Relaxed structures from a DFT study of these cases:
- tetrakis(dimethylamido)titanium adsorbed on a full inhibitor layer of acetylacetone (enol) (bound by Hacac → C5H7O2* + ½ H2; 2.5 per nm²) on bare Ru(0001)
- the reaction [C5H6O2]H* + Ti(NMe2)4 → [C5H6O2]Ti(NMe2)3* + HNMe2 (Ti(NMe2)4 = tetrakis(dimethylamido)titanium) at a full inhibitor layer of acetylacetone (enol) (bound by Hacac → C5H7O2* + ½ H2; 2.5 per nm²) on bare Ru(0001)
- the reaction Ti(NMe2)4 → C8H23N4Ti* + H* (by C-H scission; Ti(NMe2)4 = tetrakis(dimethylamido)titanium) at a full inhibitor layer of acetylacetone (enol) (bound by Hacac → C5H7O2* + ½ H2; 2.5 per nm²) on bare Ru(0001)
- the reaction Ti(NMe2)4 → Ti(NMe2)3* + NMe2* (Ti(NMe2)4 = tetrakis(dimethylamido)titanium) at a full inhibitor layer of acetylacetone (enol) (bound by Hacac → C5H7O2* + ½ H2; 2.5 per nm²) on bare Ru(0001)
- tetrakis(dimethylamido)titanium adsorbed on a full inhibitor layer of acetylacetone (enol) (bound by Hacac → C5H7O2* + ½ H2; 2.5 per nm²), less one molecule per cell, on bare Ru(0001)
- the reaction [C5H6O2]H* + Ti(NMe2)4 → [C5H6O2]Ti(NMe2)3* + HNMe2 (Ti(NMe2)4 = tetrakis(dimethylamido)titanium) at a full inhibitor layer of acetylacetone (enol) (bound by Hacac → C5H7O2* + ½ H2; 2.5 per nm²), less one molecule per cell, on bare Ru(0001)
- the reaction Ti(NMe2)4 → C8H23N4Ti* + H* (by C-H scission; Ti(NMe2)4 = tetrakis(dimethylamido)titanium) at a full inhibitor layer of acetylacetone (enol) (bound by Hacac → C5H7O2* + ½ H2; 2.5 per nm²), less one molecule per cell, on bare Ru(0001)
- the reaction Ti(NMe2)4 → Ti(NMe2)3* + NMe2* (Ti(NMe2)4 = tetrakis(dimethylamido)titanium) at a full inhibitor layer of acetylacetone (enol) (bound by Hacac → C5H7O2* + ½ H2; 2.5 per nm²), less one molecule per cell, on bare Ru(0001)

They can include metastable forms and reference structures, such as a clean host or a free molecule. Learned potentials proposed many of the starting structures, and made any amorphous part.

A slab (C20H28O8Ru100), relaxed in r2SCAN+rVV10 with the first 50 atoms held:
156
Lattice="13.485 0 0 -6.7425 11.6784 0 0 0 27.5" pbc="T T F"
Ru 0 1.557 6
Ru 2.697 1.557 6
Ru 5.394 1.557 6
Ru 8.091 1.557 6
Ru 10.788 1.557 6
Ru -1.349 3.893 6
Ru 1.348 3.893 6
Ru 4.045 3.893 6
Ru 6.742 3.893 6
Ru 9.439 3.893 6
Ru -2.697 6.229 6
Ru 0 6.229 6
Ru 2.697 6.229 6
Ru 5.394 6.229 6
Ru 8.091 6.229 6
Ru -4.046 8.564 6
Ru -1.349 8.564 6
Ru 1.348 8.564 6
Ru 4.045 8.564 6
Ru 6.742 8.564 6
Ru -5.394 10.9 6
Ru -2.697 10.9 6
Ru 0 10.9 6
Ru 2.697 10.9 6
Ru 5.394 10.9 6
Ru 1.348 0.779 8.126
Ru 4.045 0.779 8.126
Ru 6.742 0.779 8.126
Ru 9.439 0.779 8.126
Ru 12.136 0.779 8.126
Ru 0 3.114 8.126
Ru 2.697 3.114 8.126
Ru 5.394 3.114 8.126
Ru 8.091 3.114 8.126
Ru 10.788 3.114 8.126
Ru -1.349 5.45 8.126
Ru 1.348 5.45 8.126
Ru 4.045 5.45 8.126
Ru 6.742 5.45 8.126
Ru 9.439 5.45 8.126
Ru -2.697 7.786 8.126
Ru 0 7.786 8.126
Ru 2.697 7.786 8.126
Ru 5.394 7.786 8.126
Ru 8.091 7.786 8.126
Ru -4.046 10.121 8.126
Ru -1.349 10.121 8.126
Ru 1.348 10.121 8.126
Ru 4.045 10.121 8.126
Ru 6.742 10.121 8.126
Ru -0.009 1.555 10.239
Ru 2.7 1.568 10.241
Ru -1.353 3.891 10.242
Ru 6.743 3.894 10.244
Ru 2.712 6.215 10.249
Ru 5.397 6.22 10.241
Ru 1.351 8.566 10.234
Ru -5.403 10.889 10.246
Ru -2.696 10.903 10.242
Ru 0.004 10.913 10.24
Ru 2.713 10.903 10.235
Ru 5.406 1.562 10.256
Ru 8.09 1.555 10.259
Ru 10.79 1.559 10.257
Ru 1.356 3.891 10.263
Ru 4.041 3.895 10.254
Ru 9.438 3.897 10.258
Ru -2.713 6.229 10.253
Ru 0.011 6.215 10.253
Ru 8.087 6.24 10.257
Ru -4.049 8.555 10.257
Ru -1.355 8.577 10.254
Ru 4.049 8.559 10.256
Ru 6.746 8.566 10.282
Ru 5.396 10.902 10.267
Ru -0.015 7.769 12.243
Ru 1.358 0.785 12.286
Ru 4.066 0.787 12.263
Ru 9.481 0.785 12.292
Ru 12.108 0.766 12.293
Ru -0.033 3.088 12.329
Ru 5.421 3.101 12.281
Ru 8.091 3.111 12.289
Ru 10.766 3.084 12.283
Ru -1.342 5.438 12.262
Ru 6.752 5.406 12.284
Ru 1.31 5.485 12.343
Ru -2.655 7.774 12.296
Ru 2.685 7.823 12.285
Ru 5.381 7.77 12.323
Ru -4.018 10.127 12.292
Ru -1.28 10.135 12.328
Ru 1.354 10.131 12.287
Ru 6.706 10.141 12.301
Ru 4.056 10.152 12.287
Ru 6.744 0.815 12.35
Ru 2.693 3.037 12.35
Ru 9.464 5.41 12.357
Ru 8.067 7.836 12.447
Ru 4.09 5.38 12.457
H 1.555 0.764 14.113
C 0.028 9.873 14.141
C 2.116 1.791 14.186
H 1.171 10.046 14.172
C 2.3 6.419 14.426
O -2.731 7.678 14.406
O 2.59 7.719 14.388
C 8.208 8.953 14.449
O 6.553 0.543 14.469
O 0.038 2.891 14.481
C 3.404 5.48 14.529
C 9.818 5.479 14.524
C 4.77 5.883 14.462
C 0.943 5.992 14.458
C -3.815 6.902 14.471
O 5.055 7.278 14.509
H -3.357 9.11 14.537
O -4.125 9.77 14.459
C 8.377 7.546 14.585
H 4.134 7.701 14.581
H 6.77 10.586 14.608
H 3.028 1.542 14.731
H 6.789 5.094 14.682
H 0.216 6.768 14.702
H -0.161 8.934 14.664
H -2.675 5.148 14.827
C -0.59 11.015 14.773
H 3.182 4.507 14.949
H 0.728 5.039 14.915
C 1.207 2.606 14.962
H 9.015 4.923 15
H 7.565 6.99 15.034
C 7.075 9.662 15.127
H 5.502 4.031 15.228
C 5.809 5.076 15.181
H 6.212 9.014 15.23
H 5.618 1.424 15.437
H -0.69 3.56 15.773
C -1.558 10.846 15.811
H -1.836 9.841 16.097
H 7.418 9.978 16.121
O 4.912 1.489 16.152
H 5.942 5.462 16.2
C 1.541 3.054 16.276
C 4.599 0.222 16.445
H 2.535 2.853 16.655
O -0.617 3.916 16.705
H 2.61 0.504 17.122
C 0.634 3.686 17.085
C 3.552 0.081 17.487
H -3.351 10.714 17.74
H 3.831 0.638 18.385
C 0.942 4.17 18.454
H 0.821 5.256 18.487
H 1.958 3.914 18.745
H 0.236 3.747 19.171

A slab (C28H52N4O8Ru100Ti), relaxed in r2SCAN+rVV10 with the first 50 atoms held:
193
Lattice="13.485 0 0 -6.7425 11.6784 0 0 0 30" pbc="T T F"
Ru 0 1.557 6
Ru 2.697 1.557 6
Ru 5.394 1.557 6
Ru 8.091 1.557 6
Ru 10.788 1.557 6
Ru -1.349 3.893 6
Ru 1.348 3.893 6
Ru 4.045 3.893 6
Ru 6.742 3.893 6
Ru 9.439 3.893 6
Ru -2.697 6.229 6
Ru 0 6.229 6
Ru 2.697 6.229 6
Ru 5.394 6.229 6
Ru 8.091 6.229 6
Ru -4.046 8.564 6
Ru -1.349 8.564 6
Ru 1.348 8.564 6
Ru 4.045 8.564 6
Ru 6.742 8.564 6
Ru -5.394 10.9 6
Ru -2.697 10.9 6
Ru 0 10.9 6
Ru 2.697 10.9 6
Ru 5.394 10.9 6
Ru 1.348 0.779 8.126
Ru 4.045 0.779 8.126
Ru 6.742 0.779 8.126
Ru 9.439 0.779 8.126
Ru 12.136 0.779 8.126
Ru 0 3.114 8.126
Ru 2.697 3.114 8.126
Ru 5.394 3.114 8.126
Ru 8.091 3.114 8.126
Ru 10.788 3.114 8.126
Ru -1.349 5.45 8.126
Ru 1.348 5.45 8.126
Ru 4.045 5.45 8.126
Ru 6.742 5.45 8.126
Ru 9.439 5.45 8.126
Ru -2.697 7.786 8.126
Ru 0 7.786 8.126
Ru 2.697 7.786 8.126
Ru 5.394 7.786 8.126
Ru 8.091 7.786 8.126
Ru -4.046 10.121 8.126
Ru -1.349 10.121 8.126
Ru 1.348 10.121 8.126
Ru 4.045 10.121 8.126
Ru 6.742 10.121 8.126
Ru 0 1.553 10.249
Ru 2.683 1.558 10.238
Ru 5.397 1.565 10.24
Ru 1.354 3.893 10.244
Ru 8.094 6.238 10.244
Ru -2.698 10.891 10.246
Ru 0.01 10.909 10.238
Ru 2.71 10.904 10.222
Ru 5.375 10.906 10.248
Ru 10.783 1.548 10.256
Ru 8.1 1.553 10.265
Ru -1.342 3.89 10.252
Ru 4.03 3.896 10.264
Ru 6.751 3.902 10.26
Ru 9.436 3.896 10.26
Ru -2.709 6.227 10.251
Ru 0.01 6.217 10.259
Ru 2.707 6.226 10.256
Ru 5.402 6.23 10.255
Ru -4.049 8.553 10.255
Ru -1.346 8.564 10.253
Ru 1.362 8.566 10.256
Ru 4.04 8.563 10.258
Ru 6.743 8.555 10.258
Ru -5.396 10.899 10.25
Ru 1.309 0.765 12.313
Ru 4.038 0.792 12.279
Ru 6.696 0.783 12.287
Ru 12.137 0.777 12.283
Ru 2.713 3.04 12.347
Ru -0.013 3.108 12.278
Ru 5.414 3.146 12.259
Ru 8.082 3.121 12.334
Ru 10.844 3.101 12.275
Ru -1.326 5.424 12.275
Ru 6.74 5.445 12.287
Ru -2.648 7.77 12.302
Ru -0.001 7.771 12.257
Ru 2.718 7.807 12.336
Ru 5.387 7.784 12.28
Ru -4.026 10.109 12.286
Ru -1.348 10.129 12.264
Ru 1.301 10.105 12.312
Ru 4.066 10.124 12.285
Ru 6.678 10.12 12.285
Ru 4.096 5.441 12.377
Ru 9.473 5.419 12.354
Ru 1.33 5.452 12.352
Ru 8.046 7.817 12.447
Ru 9.486 0.815 12.474
H 3.973 0.873 14.141
C 3.513 1.942 14.182
H 6.55 10.471 14.308
O 6.717 0.639 14.399
O 1.441 0.828 14.437
O 2.692 7.65 14.432
O -2.782 7.691 14.425
C 8.172 8.946 14.385
C 0.695 10.042 14.422
C 0.977 11.441 14.435
C 9.357 1.685 14.471
O 8.268 2.602 14.529
C 9.786 5.493 14.525
C 1.205 5.786 14.518
C 2.526 6.352 14.483
C -3.863 6.908 14.473
H -3.403 9.07 14.544
O -4.16 9.756 14.454
C 9.066 0.285 14.552
H 7.46 1.993 14.585
H 3.487 4.423 14.598
C 3.7 5.488 14.622
C 8.323 7.539 14.575
H 10.975 3.118 14.706
H -0.344 9.794 14.663
C 2.238 1.783 14.834
H 4.225 2.532 14.759
H -2.704 5.188 14.843
H 0.424 6.499 14.784
H 1.425 9.349 14.829
C 6.982 9.657 14.942
H 3.085 11.295 14.938
H 5.745 3.89 15.006
H 1.095 4.809 14.982
H 8.979 4.906 14.955
H 7.511 6.991 15.037
H 6.189 8.939 15.148
H 11.341 1.485 15.237
C 10.55 2.23 15.19
C 4.817 5.803 15.43
H 0.329 0.889 15.491
H 6.851 5.138 15.572
C 5.842 4.737 15.685
H 7.288 10.191 15.846
C 1.849 2.552 15.976
O 4.947 6.907 16.059
H 4.299 9.016 16.076
H 10.261 2.52 16.211
O -0.085 1.256 16.344
H 2.487 3.358 16.308
C 0.712 2.272 16.677
H 5.746 4.41 16.726
H 2.133 9.614 16.885
H 3.902 11.268 16.94
H 2.519 7.898 17.048
H -4.683 8.595 17.021
N 4.2 9.166 17.082
H 8.742 6.132 17.241
H 5.584 10.766 17.151
H 3.079 5.575 17.281
C 2.783 8.897 17.394
C 4.557 10.547 17.438
H -0.711 3.528 17.612
H 7.55 9.556 17.821
C 0.24 3.043 17.854
C 8.135 8.635 17.892
Ti 5.383 7.527 18.018
N 7.282 7.47 17.958
H 0.96 3.804 18.147
H 3.664 4.091 18.053
H 7.418 5.382 18.146
C 8.063 6.258 18.097
C 3.48 5.166 18.209
H 2.63 8.982 18.468
H 4.458 10.665 18.517
N 4.677 5.851 18.623
H 0.054 2.372 18.696
H -4.718 8.714 18.789
H 2.695 5.242 18.981
H 8.682 6.287 19.007
H 5.515 4.247 19.7
N 5.11 8.397 19.752
C 5.202 5.291 19.851
H 6.909 9.487 19.877
H 3.251 7.471 20.089
H 6.066 5.858 20.2
C 5.999 9.303 20.442
C 3.913 8.209 20.542
H 5.523 10.278 20.637
H 4.448 5.293 20.653
H 3.346 9.147 20.666
H 6.291 8.898 21.425
H 4.163 7.863 21.557

A slab (C26H45N3O8Ru100Ti), relaxed in r2SCAN+rVV10 with the first 50 atoms held:
183
Lattice="13.485 0 0 -6.7425 11.6784 0 0 0 30" pbc="T T F"
Ru 0 1.557 6
Ru 2.697 1.557 6
Ru 5.394 1.557 6
Ru 8.091 1.557 6
Ru 10.788 1.557 6
Ru -1.349 3.893 6
Ru 1.348 3.893 6
Ru 4.045 3.893 6
Ru 6.742 3.893 6
Ru 9.439 3.893 6
Ru -2.697 6.229 6
Ru 0 6.229 6
Ru 2.697 6.229 6
Ru 5.394 6.229 6
Ru 8.091 6.229 6
Ru -4.046 8.564 6
Ru -1.349 8.564 6
Ru 1.348 8.564 6
Ru 4.045 8.564 6
Ru 6.742 8.564 6
Ru -5.394 10.9 6
Ru -2.697 10.9 6
Ru 0 10.9 6
Ru 2.697 10.9 6
Ru 5.394 10.9 6
Ru 1.348 0.779 8.126
Ru 4.045 0.779 8.126
Ru 6.742 0.779 8.126
Ru 9.439 0.779 8.126
Ru 12.136 0.779 8.126
Ru 0 3.114 8.126
Ru 2.697 3.114 8.126
Ru 5.394 3.114 8.126
Ru 8.091 3.114 8.126
Ru 10.788 3.114 8.126
Ru -1.349 5.45 8.126
Ru 1.348 5.45 8.126
Ru 4.045 5.45 8.126
Ru 6.742 5.45 8.126
Ru 9.439 5.45 8.126
Ru -2.697 7.786 8.126
Ru 0 7.786 8.126
Ru 2.697 7.786 8.126
Ru 5.394 7.786 8.126
Ru 8.091 7.786 8.126
Ru -4.046 10.121 8.126
Ru -1.349 10.121 8.126
Ru 1.348 10.121 8.126
Ru 4.045 10.121 8.126
Ru 6.742 10.121 8.126
Ru -1.342 3.892 10.246
Ru 1.355 3.893 10.242
Ru 2.707 6.23 10.241
Ru 5.395 6.228 10.238
Ru 8.09 6.235 10.246
Ru -1.353 8.568 10.25
Ru 0.011 10.909 10.241
Ru 2.711 10.901 10.223
Ru -0.002 1.549 10.255
Ru 8.1 1.55 10.259
Ru 10.787 1.547 10.251
Ru 2.691 1.55 10.263
Ru 5.392 1.56 10.257
Ru 4.04 3.903 10.255
Ru 6.752 3.901 10.256
Ru 9.438 3.895 10.251
Ru -2.711 6.228 10.251
Ru 0.007 6.224 10.253
Ru -4.052 8.552 10.258
Ru 1.365 8.565 10.258
Ru 4.035 8.552 10.268
Ru 6.742 8.561 10.267
Ru -5.4 10.9 10.254
Ru -2.707 10.908 10.259
Ru 5.381 10.904 10.252
Ru 1.328 0.785 12.334
Ru 4.024 0.817 12.329
Ru 6.704 0.767 12.291
Ru 12.138 0.761 12.286
Ru -0.011 3.096 12.271
Ru 2.69 3.119 12.274
Ru 5.407 3.12 12.273
Ru 8.097 3.114 12.316
Ru 10.838 3.1 12.269
Ru -1.329 5.43 12.267
Ru 9.477 5.415 12.343
Ru 6.745 5.453 12.274
Ru -2.656 7.771 12.298
Ru -0.012 7.793 12.254
Ru 5.375 7.777 12.293
Ru -4.041 10.101 12.295
Ru -1.35 10.121 12.261
Ru 1.314 10.093 12.322
Ru 4.063 10.11 12.288
Ru 6.68 10.129 12.289
Ru 1.283 5.45 12.356
Ru 4.124 5.398 12.438
Ru 2.699 7.782 12.359
Ru 8.043 7.818 12.435
Ru 9.494 0.807 12.45
O 6.782 0.617 14.388
C 3.228 5.099 14.412
C 2.178 6.115 14.415
O 2.494 7.398 14.392
O -2.778 7.669 14.416
C 8.146 8.875 14.431
C 1.057 11.435 14.434
H -2.825 11.467 14.429
C 9.131 0.31 14.541
O 1.449 0.878 14.461
C 3.825 0.881 14.512
C 9.393 1.71 14.451
O 8.291 2.608 14.509
H 5.177 3.21 14.475
C 9.826 5.457 14.501
C 0.818 5.691 14.521
C -3.846 6.868 14.455
O -4.195 9.698 14.472
C 0.798 10.033 14.453
H 6.68 10.49 14.52
H 7.495 1.98 14.574
H 11.057 3.118 14.633
H 2.878 4.082 14.626
C 4.636 5.326 14.595
C 8.328 7.47 14.562
H -3.427 9.022 14.557
H -0.233 9.773 14.708
H -2.657 5.167 14.814
H 0.098 6.464 14.787
H 6.522 4.315 14.887
H 9.032 4.86 14.939
H 1.539 9.365 14.879
H 3.169 11.352 14.933
C 5.455 4.131 15.024
H 0.617 4.714 14.955
H 7.517 6.879 14.971
C 6.968 9.559 15.044
C 2.544 1.187 15.081
H 4.663 1.261 15.088
C 10.596 2.264 15.148
H 6.109 8.892 15.056
H 11.36 1.494 15.232
O 5.103 6.484 15.173
H 0.335 1.368 15.447
H 3.938 9.31 15.427
H 5.271 3.913 16.088
H 7.22 9.869 16.067
H 10.314 2.606 16.153
O 0.06 1.755 16.338
C 2.418 1.802 16.37
C 3.9 9.674 16.46
H 4.485 10.607 16.527
H 2.853 9.926 16.684
H 3.318 2.034 16.922
C 1.202 2.034 16.954
H 7.244 5.024 16.997
H 8.688 6.047 17.035
Ti 5.146 6.979 16.98
H 2.486 6.511 17.071
H 2.43 4.753 17.222
N 4.395 8.677 17.372
C 7.751 5.813 17.56
C 2.761 5.674 17.721
N 6.91 6.983 17.698
H 8.499 8.363 17.807
N 4.189 5.667 17.974
C 1.018 2.584 18.321
H 0.425 3.501 18.277
C 7.603 8.059 18.37
H 4.375 3.641 18.54
H 8.02 5.398 18.543
H 6.955 8.929 18.473
H 2.191 5.778 18.657
H 1.971 2.796 18.801
C 4.156 9.02 18.758
H 0.457 1.867 18.926
C 4.593 4.656 18.913
H 3.082 9.151 18.959
H 4.658 9.962 19.028
H 5.664 4.718 19.107
H 7.938 7.754 19.372
H 4.533 8.238 19.421
H 4.066 4.765 19.873

A slab (C23H45N4O6Ru100Ti), relaxed in r2SCAN+rVV10 with the first 50 atoms held:
179
Lattice="13.485 0 0 -6.7425 11.6784 0 0 0 27.5" pbc="T T F"
Ru 0 1.557 6
Ru 2.697 1.557 6
Ru 5.394 1.557 6
Ru 8.091 1.557 6
Ru 10.788 1.557 6
Ru -1.349 3.893 6
Ru 1.348 3.893 6
Ru 4.045 3.893 6
Ru 6.742 3.893 6
Ru 9.439 3.893 6
Ru -2.697 6.229 6
Ru 0 6.229 6
Ru 2.697 6.229 6
Ru 5.394 6.229 6
Ru 8.091 6.229 6
Ru -4.046 8.564 6
Ru -1.349 8.564 6
Ru 1.348 8.564 6
Ru 4.045 8.564 6
Ru 6.742 8.564 6
Ru -5.394 10.9 6
Ru -2.697 10.9 6
Ru 0 10.9 6
Ru 2.697 10.9 6
Ru 5.394 10.9 6
Ru 1.348 0.779 8.126
Ru 4.045 0.779 8.126
Ru 6.742 0.779 8.126
Ru 9.439 0.779 8.126
Ru 12.136 0.779 8.126
Ru 0 3.114 8.126
Ru 2.697 3.114 8.126
Ru 5.394 3.114 8.126
Ru 8.091 3.114 8.126
Ru 10.788 3.114 8.126
Ru -1.349 5.45 8.126
Ru 1.348 5.45 8.126
Ru 4.045 5.45 8.126
Ru 6.742 5.45 8.126
Ru 9.439 5.45 8.126
Ru -2.697 7.786 8.126
Ru 0 7.786 8.126
Ru 2.697 7.786 8.126
Ru 5.394 7.786 8.126
Ru 8.091 7.786 8.126
Ru -4.046 10.121 8.126
Ru -1.349 10.121 8.126
Ru 1.348 10.121 8.126
Ru 4.045 10.121 8.126
Ru 6.742 10.121 8.126
Ru 2.691 1.556 10.248
Ru 5.391 1.562 10.25
Ru 1.355 3.898 10.242
Ru 4.043 3.895 10.24
Ru 2.707 6.219 10.248
Ru 5.397 6.227 10.238
Ru -1.353 8.569 10.248
Ru 1.352 8.572 10.247
Ru 0.011 10.912 10.241
Ru 2.713 10.906 10.227
Ru 0.002 1.552 10.252
Ru 8.098 1.551 10.26
Ru 10.787 1.553 10.25
Ru -1.344 3.893 10.251
Ru 6.746 3.894 10.25
Ru 9.439 3.899 10.256
Ru -2.71 6.229 10.252
Ru 0.009 6.218 10.26
Ru 8.092 6.242 10.263
Ru -4.054 8.56 10.259
Ru 4.043 8.557 10.273
Ru 6.744 8.566 10.277
Ru -5.398 10.901 10.25
Ru -2.704 10.904 10.251
Ru 5.383 10.905 10.258
Ru 1.333 0.798 12.284
Ru 4.016 0.81 12.293
Ru 6.695 0.775 12.291
Ru 12.163 0.765 12.288
Ru 0.012 3.085 12.292
Ru 2.706 3.082 12.273
Ru 5.375 3.099 12.265
Ru 8.084 3.109 12.318
Ru 10.837 3.104 12.278
Ru -1.333 5.437 12.273
Ru 6.748 5.425 12.281
Ru -2.653 7.78 12.297
Ru -0.012 7.791 12.253
Ru 2.672 7.804 12.304
Ru 5.376 7.775 12.326
Ru -1.352 10.133 12.258
Ru 1.311 10.098 12.317
Ru 4.071 10.131 12.289
Ru -4.033 10.151 12.311
Ru 6.695 10.156 12.304
Ru 4.09 5.374 12.441
Ru 9.479 5.424 12.351
Ru 1.303 5.452 12.371
Ru 8.066 7.832 12.433
Ru 9.498 0.808 12.463
O 6.783 0.613 14.388
C 4.824 5.84 14.424
O 2.567 7.55 14.404
O -2.75 7.73 14.416
C 1.07 11.446 14.442
C 9.374 1.741 14.451
O 8.26 2.625 14.501
H 6.891 5.099 14.483
C 3.484 5.359 14.532
C 9.805 5.541 14.516
C 2.331 6.236 14.457
C -3.838 6.96 14.468
O 5.046 7.244 14.514
C 8.209 9.01 14.461
H -3.359 9.112 14.549
O -4.116 9.801 14.473
C 0.831 10.044 14.464
C 9.138 0.335 14.565
H 7.471 1.988 14.566
H 11.007 3.187 14.579
C 1.009 5.729 14.56
H 4.1 7.615 14.586
C 8.357 7.602 14.582
H 6.758 10.633 14.572
H 3.859 0.729 14.66
H -0.195 9.768 14.722
H -2.682 5.245 14.833
H 0.243 6.45 14.837
H 0.165 2.55 14.862
H 1.586 9.399 14.899
H 3.324 4.375 14.958
H 0.897 4.745 15.005
H 9.012 4.966 14.985
H 7.541 7.052 15.026
H 3.172 11.388 14.992
H 1.41 1.307 15.062
C 10.564 2.341 15.127
H 5.669 4.014 15.143
C 5.942 5.067 15.053
C 7.069 9.724 15.116
H 11.342 1.59 15.236
H 6.213 9.067 15.235
H 3.424 2.315 15.304
H 5.11 1.748 15.401
C 4.062 1.443 15.5
C 0.583 1.807 15.575
H -0.209 1.055 15.732
H 6.161 5.473 16.049
H 10.273 2.722 16.114
H 7.413 10.074 16.099
H -2.352 10.578 16.355
N 3.759 0.859 16.778
N 1.01 2.409 16.805
H -0.508 3.875 16.919
C -2.188 11.379 17.091
H -1.112 11.609 17.078
H 3.746 5.716 17.333
C -0.08 3.049 17.51
H 2.097 5.128 17.581
Ti 2.665 2.096 17.734
H -0.898 2.344 17.725
H 5.65 4.197 17.868
C 3.11 5.099 17.987
N 3.589 3.739 18.064
H -2.452 10.999 18.079
H -5.444 11.517 18.397
H 0.263 3.465 18.461
C 4.956 3.657 18.53
H 5.286 2.615 18.578
H 3.1 5.581 18.976
C 1.507 0.144 19.428
N 2.318 1.345 19.45
H 5.065 4.089 19.536
H 0.542 0.291 19.936
H -4.726 10.982 19.922
C 2.611 1.795 20.786
H 3.211 2.705 20.756
H 3.167 1.035 21.356
H 1.691 2.011 21.351

A slab (C23H45N4O6Ru100Ti), relaxed in r2SCAN+rVV10 with the first 50 atoms held:
179
Lattice="13.485 0 0 -6.7425 11.6784 0 0 0 27.5" pbc="T T F"
Ru 0 1.557 6
Ru 2.697 1.557 6
Ru 5.394 1.557 6
Ru 8.091 1.557 6
Ru 10.788 1.557 6
Ru -1.349 3.893 6
Ru 1.348 3.893 6
Ru 4.045 3.893 6
Ru 6.742 3.893 6
Ru 9.439 3.893 6
Ru -2.697 6.229 6
Ru 0 6.229 6
Ru 2.697 6.229 6
Ru 5.394 6.229 6
Ru 8.091 6.229 6
Ru -4.046 8.564 6
Ru -1.349 8.564 6
Ru 1.348 8.564 6
Ru 4.045 8.564 6
Ru 6.742 8.564 6
Ru -5.394 10.9 6
Ru -2.697 10.9 6
Ru 0 10.9 6
Ru 2.697 10.9 6
Ru 5.394 10.9 6
Ru 1.348 0.779 8.126
Ru 4.045 0.779 8.126
Ru 6.742 0.779 8.126
Ru 9.439 0.779 8.126
Ru 12.136 0.779 8.126
Ru 0 3.114 8.126
Ru 2.697 3.114 8.126
Ru 5.394 3.114 8.126
Ru 8.091 3.114 8.126
Ru 10.788 3.114 8.126
Ru -1.349 5.45 8.126
Ru 1.348 5.45 8.126
Ru 4.045 5.45 8.126
Ru 6.742 5.45 8.126
Ru 9.439 5.45 8.126
Ru -2.697 7.786 8.126
Ru 0 7.786 8.126
Ru 2.697 7.786 8.126
Ru 5.394 7.786 8.126
Ru 8.091 7.786 8.126
Ru -4.046 10.121 8.126
Ru -1.349 10.121 8.126
Ru 1.348 10.121 8.126
Ru 4.045 10.121 8.126
Ru 6.742 10.121 8.126
Ru 2.692 1.555 10.248
Ru 5.39 1.562 10.248
Ru 1.352 3.897 10.243
Ru 4.042 3.897 10.244
Ru 6.748 3.895 10.249
Ru 2.706 6.22 10.248
Ru 5.397 6.227 10.237
Ru -1.353 8.569 10.247
Ru 1.352 8.572 10.247
Ru -2.704 10.904 10.249
Ru 0.011 10.911 10.241
Ru 2.713 10.905 10.227
Ru 0.002 1.553 10.253
Ru 8.098 1.552 10.259
Ru 10.787 1.552 10.251
Ru -1.343 3.892 10.254
Ru 9.439 3.899 10.257
Ru -2.709 6.227 10.252
Ru 0.008 6.217 10.26
Ru 8.092 6.243 10.265
Ru -4.053 8.56 10.258
Ru 4.044 8.559 10.273
Ru 6.745 8.566 10.278
Ru -5.397 10.901 10.252
Ru 5.382 10.906 10.258
Ru 1.34 0.794 12.283
Ru 4.014 0.813 12.286
Ru 6.69 0.778 12.288
Ru 12.162 0.765 12.29
Ru 0.012 3.086 12.299
Ru 2.712 3.075 12.276
Ru 5.371 3.094 12.265
Ru 8.084 3.109 12.317
Ru 10.834 3.104 12.279
Ru -1.333 5.436 12.274
Ru 6.747 5.425 12.281
Ru -2.653 7.779 12.297
Ru -0.011 7.788 12.253
Ru 2.676 7.809 12.304
Ru 5.378 7.776 12.325
Ru -1.354 10.136 12.26
Ru 1.305 10.1 12.319
Ru 4.07 10.132 12.291
Ru -4.031 10.154 12.313
Ru 6.696 10.158 12.307
Ru 4.087 5.377 12.435
Ru 9.479 5.425 12.352
Ru 1.303 5.458 12.368
Ru 8.068 7.828 12.426
Ru 9.493 0.805 12.463
O 6.762 0.633 14.386
C 9.361 1.735 14.45
C 4.829 5.828 14.421
O 2.595 7.568 14.407
O -2.754 7.725 14.414
C 1.04 11.456 14.438
O 8.254 2.628 14.498
H 6.892 5.075 14.469
C 3.484 5.361 14.526
C 9.796 5.538 14.517
C 2.344 6.256 14.454
C -3.844 6.957 14.466
O 5.065 7.229 14.515
C 8.213 9.013 14.47
H -3.354 9.1 14.55
O -4.11 9.794 14.478
C 0.787 10.054 14.455
C 9.114 0.332 14.561
H 7.458 1.997 14.567
H 11.002 3.173 14.586
C 1.016 5.765 14.551
H 4.121 7.61 14.59
C 8.352 7.604 14.58
H 6.78 10.65 14.573
H 0.166 2.761 14.711
H -0.243 9.79 14.71
H -2.691 5.241 14.836
H 0.259 6.498 14.825
H 3.308 4.375 14.945
H 1.533 9.401 14.897
H 0.899 4.789 15.01
C 5.942 5.039 15.038
H 9.002 4.963 14.987
H 7.531 7.054 15.018
H 3.141 11.377 14.992
H 3.762 0.543 15.106
H 1.501 1.651 15.07
C 10.555 2.325 15.129
H 5.666 3.985 15.116
C 7.075 9.736 15.117
H 11.33 1.57 15.235
H 6.211 9.087 15.228
C 0.602 2.1 15.501
H -0.138 1.295 15.648
H 3.878 2.234 15.596
C 4.069 1.207 15.937
H 6.166 5.43 16.039
H 5.153 1.092 16.058
H 10.264 2.703 16.117
H 7.414 10.082 16.103
H -0.694 4.205 16.539
N 0.895 2.819 16.707
H -3.467 10.514 16.93
N 3.346 0.927 17.157
C -0.274 3.477 17.251
H 3.918 5.891 17.27
H -1.074 2.758 17.487
H 2.222 5.468 17.536
C -3.159 11.276 17.661
Ti 2.421 2.445 17.834
H 5.673 4.212 17.877
C 3.23 5.354 17.942
H -2.091 11.109 17.869
N 3.576 3.957 18.059
H -0.025 4.015 18.169
C 4.924 3.755 18.542
H 0.471 0.668 18.606
H 5.151 2.688 18.613
H -3.714 11.115 18.586
H 3.269 5.864 18.917
H 5.067 4.197 19.54
C 0.71 1.026 19.613
N 1.776 2.004 19.568
H -0.211 1.445 20.045
H 0.988 0.15 20.218
H 2.918 3.253 20.788
C 2.117 2.519 20.871
H 1.255 3.005 21.352
H 2.452 1.717 21.545
